Relaxed crystal structures

GaGeO2 (R-3m), relaxed in r2SCAN:
{"group": "R-3m", "cell": {"a": 2.941, "c": 18.917}, "sites": [["Ga", "3a", 0, 0, 0], ["Ge", "3b", 0, 0, 0.5], ["O", "6c", 0, 0, 0.3876]]}

GaGeO2 (R3m), relaxed in r2SCAN:
{"group": "R3m", "cell": {"a": 2.952, "c": 19.459}, "sites": [["Ga", "3a", 0, 0, 0], ["Ge", "3a", 0, 0, 0.4911], ["O", "3a", 0, 0, 0.3926], ["O", "3a", 0, 0, 0.6205]]}

InGeO2 (R-3m), relaxed in r2SCAN:
{"group": "R-3m", "cell": {"a": 3.22, "c": 19.44}, "sites": [["In", "3a", 0, 0, 0], ["Ge", "3b", 0, 0, 0.5], ["O", "6c", 0, 0, 0.391]]}

PbInO2 (R-3m), relaxed in r2SCAN:
{"group": "R-3m", "cell": {"a": 3.313, "c": 20.997}, "sites": [["In", "3a", 0, 0, 0], ["Pb", "3b", 0, 0, 0.5], ["O", "6c", 0, 0, 0.385]]}

AlGeO2 (R-3m), relaxed in r2SCAN:
{"group": "R-3m", "cell": {"a": 2.84, "c": 18.621}, "sites": [["Al", "3a", 0, 0, 0], ["Ge", "3b", 0, 0, 0.5], ["O", "6c", 0, 0, 0.3856]]}

InGeO2 (R3m), relaxed in r2SCAN:
{"group": "R3m", "cell": {"a": 3.24, "c": 20.403}, "sites": [["In", "3a", 0, 0, 0], ["Ge", "3a", 0, 0, 0.4879], ["O", "3a", 0, 0, 0.3962], ["O", "3a", 0, 0, 0.6202]]}
